Relaxed structures: R-3 CaPdF6(01-12) on Cmcm Ta3N5(110)

2 cells of CaPdF6(01-12) on 1 of Ta3N5(110), with [01-1-1] along [1-10]; the film is strained by +1.5% and −4.0% in the plane and +0.8% along its normal. The learned potential PET-MAD placed the film on the substrate, for up to three pairs of terminations. DFT then relaxed up to 6 Å on each side of the interface, with the rest of the substrate held and the rest of the film rigid, and the same atoms of each slab alone.

The interface (10 Ca, 60 F, 70 N, 10 Pd and 42 Ta atoms), relaxed in r2SCAN+rVV10:
192
Lattice="5.4743 0 0 0 10.272 0 0 0 57.6" pbc="T T F"
N 0.017 5.902 6.849
N 0.022 9.509 6.851
N 0.725 2.568 7.153
Ta 0.86 7.705 7.385
Ta 1.366 0.642 7.57
Ta 1.364 4.5 7.57
N 2.422 6.398 7.692
N 2.427 9.009 7.688
N 3.303 3.927 8.047
N 3.302 1.212 8.052
Ta 4.069 5.758 8.328
Ta 4.071 9.65 8.33
Ta 4.644 2.568 8.605
N 5.16 7.705 8.877
N 0.367 0.751 9.139
N 0.366 4.384 9.138
N 3.914 5.898 10.443
N 3.913 9.512 10.443
N 4.569 2.568 10.699
Ta 4.955 7.702 10.902
Ta 0.092 0.607 11.131
Ta 0.092 4.526 11.131
N 0.919 6.36 11.483
N 0.922 9.046 11.484
N 1.83 1.224 11.751
N 1.83 3.912 11.751
Ta 2.659 5.753 12.065
Ta 2.659 9.655 12.065
Ta 3.265 2.568 12.294
N 3.649 7.704 12.439
N 4.333 0.757 12.698
N 4.333 4.379 12.698
N 2.53 5.893 14.086
N 2.53 9.515 14.086
N 3.214 2.568 14.345
Ta 3.597 7.704 14.49
Ta 4.203 0.617 14.72
Ta 4.203 4.519 14.72
N 5.033 6.36 15.033
N 5.033 9.048 15.033
N 0.459 1.224 15.374
N 0.459 3.912 15.374
Ta 1.289 5.753 15.688
Ta 1.289 9.655 15.688
Ta 1.895 2.568 15.917
N 2.278 7.704 16.062
N 2.962 0.757 16.321
N 2.962 4.379 16.321
N 1.159 5.893 17.71
N 1.159 9.515 17.71
N 1.843 2.568 17.969
Ta 2.226 7.704 18.114
Ta 2.832 0.617 18.343
Ta 2.832 4.519 18.343
N 3.662 6.36 18.657
N 3.662 9.048 18.657
N 4.563 1.224 18.998
N 4.563 3.912 18.998
Ta 5.392 5.753 19.311
Ta 5.392 9.655 19.311
Ta 0.524 2.568 19.541
N 0.907 7.704 19.686
N 1.591 0.757 19.944
N 1.591 4.379 19.944
N 5.263 5.893 21.333
N 5.263 9.515 21.333
N 0.472 2.568 21.592
Ta 0.856 7.704 21.737
Ta 1.462 0.617 21.966
Ta 1.462 4.519 21.966
N 2.291 6.36 22.28
N 2.291 9.048 22.28
N 3.192 1.224 22.621
N 3.192 3.912 22.621
Ta 4.021 5.753 22.935
Ta 4.021 9.655 22.935
Ta 4.627 2.568 23.164
N 5.011 7.704 23.309
N 0.221 0.757 23.568
N 0.221 4.379 23.568
N 3.892 5.893 24.957
N 3.892 9.515 24.957
N 4.576 2.568 25.215
Ta 4.959 7.704 25.36
Ta 0.091 0.617 25.59
Ta 0.091 4.519 25.59
N 0.925 6.359 25.885
N 0.931 9.049 25.87
N 1.815 1.214 26.247
N 1.814 3.918 26.242
Ta 2.656 9.648 26.548
Ta 2.652 5.762 26.568
Ta 3.248 2.568 26.754
N 3.696 7.703 26.974
N 4.306 0.729 27.179
N 4.296 4.403 27.179
N 2.444 5.962 28.582
N 2.435 9.428 28.566
N 3.198 2.559 28.75
Ta 3.699 7.677 29.034
Ta 4.22 0.593 29.234
Ta 4.194 4.52 29.223
N 5.055 9.049 29.505
N 5.015 6.326 29.568
N 0.452 3.856 29.737
N 0.428 1.222 29.894
Ta 1.372 5.627 30.217
Ta 1.411 9.704 30.159
Ta 1.965 2.555 30.278
N 2.888 0.773 30.688
N 2.865 4.321 30.725
N 2.136 7.677 30.697
F 0.699 5.57 32.077
F 4.176 8.682 32.135
F 1.434 2.464 32.286
F 1.307 9.614 32.328
Pd 2.49 7.976 32.723
F 3.386 6.302 33.04
F 3.975 3.466 33.349
F 3.354 0.834 33.654
F 0.798 7.495 33.71
Pd 2.43 2.486 33.956
Ca 5.172 5.346 34.019
Ca 5.092 9.72 33.997
F 1.629 4.184 34.259
F 0.924 1.445 34.564
F 3.262 8.446 34.656
F 3.234 2.601 35.653
F 5.36 4.231 36.074
F 0.075 9.223 36.125
F 1.998 5.748 37.044
F 4.917 6.594 36.976
F 5 1.427 37.123
F 2.066 0.488 37.161
Pd 0.338 5.027 37.744
Ca 3.096 2.422 37.836
Ca 3.093 7.591 37.754
Pd 0.372 10.136 37.779
F 1.214 3.435 38.435
F 4.171 4.324 38.397
F 1.214 8.571 38.435
F 4.171 9.46 38.397
F 0.685 0.71 39.456
F 0.685 5.846 39.456
F 3.359 1.598 39.867
F 3.359 6.734 39.867
F 5.35 3.124 40.923
F 2.835 4.012 40.89
F 5.35 8.26 40.923
F 2.835 9.148 40.89
Pd 3.685 2.439 41.557
Ca 0.948 5.01 41.555
Pd 3.685 7.575 41.557
Ca 0.948 10.146 41.555
F 4.536 0.867 42.227
F 2.018 1.756 42.189
F 4.536 6.003 42.227
F 2.018 6.892 42.189
F 4.008 3.278 43.248
F 4.008 8.414 43.248
F 1.207 4.166 43.659
F 1.207 9.302 43.659
F 3.198 0.556 44.715
F 0.683 1.444 44.682
F 3.198 5.692 44.715
F 0.683 6.58 44.682
Ca 4.27 2.442 45.348
Pd 1.533 5.007 45.349
Ca 4.27 7.578 45.348
Pd 1.533 10.143 45.349
F 2.393 3.443 46.02
F 5.332 4.34 45.982
F 2.393 8.579 46.02
F 5.332 9.476 45.982
F 1.853 0.765 47.013
F 1.853 5.901 47.013
F 4.537 1.72 47.506
F 4.537 6.856 47.506
F 1.115 3.281 48.506
F 4.034 4.175 48.535
F 1.115 8.417 48.506
F 4.034 9.311 48.535
Ca 2.153 0.078 49.085
Ca 2.153 5.214 49.085
Pd 4.928 2.62 49.186
Pd 4.928 7.756 49.186
F 0.339 1.065 49.86
F 3.259 1.931 49.855
F 0.339 6.201 49.86
F 3.259 7.067 49.855
F 5.319 3.533 50.783
F 5.319 8.669 50.783

The strained slab of R-3 CaPdF6(01-12) alone (10 Ca, 60 F and 10 Pd atoms), relaxed in r2SCAN+rVV10:
80
Lattice="5.4743 0 0 0 10.272 0 0 0 32" pbc="T T F"
F 1.708 5.914 6.905
F 3.291 0.559 7.045
F 1.705 3.019 7.177
F 3.941 7.778 7.182
F 1.359 8.478 7.745
F 4.315 2.818 7.981
Pd 2.514 7.03 8.225
Pd 2.698 1.85 8.329
Ca 0.311 4.477 8.31
Ca 4.912 9.538 8.345
F 1.069 0.892 8.633
F 3.69 5.575 8.659
F 1.088 6.362 9.303
F 3.666 0.757 9.549
F 3.254 8.094 9.671
F 2.253 3.061 9.765
F 0.12 9.104 10.445
F 5.368 3.979 10.465
F 2.07 0.365 11.524
F 5.075 1.356 11.544
F 2.077 5.48 11.532
F 4.984 6.429 11.477
Ca 3.103 2.319 11.977
Ca 3.101 7.443 12.049
Pd 0.362 4.847 12.114
Pd 0.384 9.992 12.12
F 4.18 4.171 12.723
F 4.18 9.307 12.723
F 1.223 3.282 12.761
F 1.223 8.418 12.761
F 0.695 0.557 13.782
F 0.695 5.693 13.782
F 3.368 1.445 14.194
F 3.368 6.581 14.194
F 5.36 2.971 15.249
F 2.845 3.859 15.217
F 5.36 8.107 15.249
F 2.845 8.995 15.217
Pd 3.695 2.286 15.883
Ca 0.957 4.857 15.882
Pd 3.695 7.422 15.883
Ca 0.957 9.993 15.882
F 2.028 1.603 16.515
F 2.028 6.739 16.515
F 4.546 0.714 16.553
F 4.546 5.85 16.553
F 4.017 3.125 17.574
F 4.017 8.261 17.574
F 1.216 4.013 17.986
F 1.216 9.149 17.986
F 3.208 0.403 19.041
F 0.693 1.291 19.009
F 3.208 5.539 19.041
F 0.693 6.427 19.009
Ca 4.279 2.289 19.674
Pd 1.543 4.854 19.675
Ca 4.279 7.425 19.674
Pd 1.543 9.99 19.675
F 2.403 3.29 20.346
F 5.342 4.188 20.309
F 2.403 8.426 20.346
F 5.342 9.323 20.309
F 1.863 0.612 21.339
F 1.863 5.748 21.339
F 4.547 1.567 21.832
F 4.547 6.703 21.832
F 1.124 3.129 22.832
F 1.124 8.264 22.832
F 4.044 4.022 22.862
F 4.044 9.158 22.862
Ca 2.163 5.061 23.412
Ca 2.163 10.197 23.412
Pd 4.938 2.467 23.513
Pd 4.938 7.603 23.513
F 0.349 0.912 24.187
F 3.268 1.778 24.181
F 0.349 6.048 24.187
F 3.268 6.914 24.181
F 5.328 3.38 25.11
F 5.328 8.516 25.11
